Relaxed crystal structures

BaNi4Sn12 (Im-3), relaxed in r2SCAN:
{"group": "Im-3", "cell": {"a": 9.256}, "sites": [["Ba", "2a", 0, 0, 0], ["Ni", "8c", 0.25, 0.25, 0.25], ["Sn", "24g", 0, 0.1704, 0.3407]]}

Na2ZnTe2 (Ibam), relaxed in r2SCAN:
{"group": "Ibam", "cell": {"a": 6.914, "b": 12.695, "c": 6.592}, "sites": [["Na", "8j", 0.174, 0.3653, 0], ["Zn", "4a", 0, 0, 0.25], ["Te", "8j", 0.2151, 0.1182, 0]]}

Tb6AuTe5 (C2/m), relaxed in r2SCAN:
{"group": "C2/m", "cell": {"a": 7.573, "b": 13.055, "c": 7.545, "beta": 109.32}, "sites": [["Tb", "4i", 0.2273, 0, 0.761], ["Tb", "8j", 0.2303, 0.154, 0.2313], ["Au", "2a", 0, 0, 0], ["Te", "2d", 0, 0.5, 0.5], ["Te", "4g", 0, 0.3355, 0], ["Te", "4h", 0, 0.1773, 0.5]]}

Tb6AuSb5 (C2/m), relaxed in r2SCAN:
{"group": "C2/m", "cell": {"a": 7.554, "b": 13.003, "c": 7.583, "beta": 109.12}, "sites": [["Tb", "4i", 0.252, 0, 0.746], ["Tb", "8j", 0.2528, 0.1681, 0.2508], ["Au", "2a", 0, 0, 0], ["Sb", "2d", 0, 0.5, 0.5], ["Sb", "4g", 0, 0.3332, 0], ["Sb", "4h", 0, 0.1672, 0.5]]}
